Relaxed point defects in Pb2TaAlBe8O14 (Pmc21)

Each is one defect in a periodic cell, named by the atoms that it adds and removes. Nearby atoms may have rearranged, and its site needn't be the most stable one. Unless it was free, the lattice is the bulk crystal's, which may come from another functional.

One O vacancy (Al4Be32O55Pb8Ta4), relaxed in r2SCAN:
103
Lattice="-5.4552 0 -8.916 -5.4552 0 8.916 16.3656 9.4652 0" pbc="T T T"
Be 2.737 4.788 -8.368
Be 10.904 9.445 -8.387
Pb 5.624 6.693 -7.905
O 1.391 3.967 -7.786
O 9.556 8.674 -7.823
Pb -2.786 1.452 -7.7
Be 9.526 8.69 -6.153
Be 1.397 3.886 -6.131
O -1.362 2.372 -5.595
O 2.723 4.733 -5.583
O 6.861 7.138 -5.626
O 10.896 9.454 -5.587
Al -2.736 1.601 -4.474
Ta 5.442 6.282 -4.48
Be -5.467 0.03 -3.93
Be 2.719 4.677 -3.922
O -4.118 0.767 -3.35
Pb 0.009 2.977 -3.438
O -2.739 3.174 -3.357
O 2.713 3.171 -3.357
O -6.805 0.773 -3.348
O -1.356 0.771 -3.349
O 1.404 5.504 -3.33
O 4.049 5.494 -3.334
O 6.86 5.512 -3.328
O 5.46 7.93 -3.333
O 10.912 7.932 -3.325
Pb 8.192 8.056 -3.2
Be -6.856 0.774 -1.701
Be -4.078 0.754 -1.702
Be -1.38 0.763 -1.698
Be -2.73 3.154 -1.737
Be 2.71 3.154 -1.735
Be 4.07 5.546 -1.681
Be 1.393 5.553 -1.672
Be 6.86 5.563 -1.675
Be 5.473 7.895 -1.657
Be 10.916 7.899 -1.649
O -8.19 0 -1.166
O -4.061 2.328 -1.164
O -1.4 2.341 -1.182
O 1.384 2.35 -1.166
O 0.006 4.796 -1.165
O 5.462 4.794 -1.168
O 4.146 7.079 -1.173
O 13.641 9.438 -1.176
O -5.465 0.014 -1.115
O 2.731 4.733 -1.126
O 6.813 7.102 -1.145
O 9.571 7.117 -1.141
Al 2.84 7.817 -0.112
Ta -0.045 3.189 0.006
Ta 5.454 3.18 -0.026
Al 8.186 7.885 -0.012
Be -5.572 0.034 0.517
Be 2.723 4.776 0.538
Pb 5.544 6.469 1.012
O -5.509 1.543 1.138
O 0.004 1.535 1.132
O -1.416 3.966 1.142
O 1.407 3.957 1.132
O 4.047 3.972 1.131
O 2.726 6.308 1.083
O 8.146 6.304 1.097
O 6.783 8.69 1.107
O 9.517 8.739 1.113
Pb -2.888 1.186 1.159
Be 2.744 6.315 2.715
Be 8.192 6.308 2.709
Be -5.478 1.584 2.829
Be -0.028 1.573 2.807
Be -1.408 3.89 2.784
Be 1.388 3.908 2.784
Be 4.057 3.907 2.789
Be 6.826 8.712 2.76
Be 9.503 8.722 2.768
Be 12.275 8.717 2.915
O -8.2 0.008 3.307
O -4.126 2.358 3.322
O -1.343 2.371 3.349
O 1.335 2.368 3.319
O -0.001 4.67 3.305
O 2.724 4.745 3.332
O 5.455 4.669 3.299
O 4.064 7.118 3.279
O 6.852 7.125 3.287
O 9.512 7.136 3.284
O 13.632 9.449 3.32
O 10.894 9.464 3.353
Al -2.733 1.596 4.435
Ta 5.45 6.288 4.443
Be -5.464 0.036 5.015
Be 2.724 4.684 5.003
Pb -0.017 2.969 5.432
O -4.12 0.78 5.569
O 4.049 5.509 5.596
Pb 8.177 8.084 5.606
Be -4.079 0.775 7.227
Be 4.073 5.57 7.27
O -1.406 2.347 7.744
O -5.46 0.006 7.788
O 2.731 4.732 7.797
O 6.83 7.108 7.754
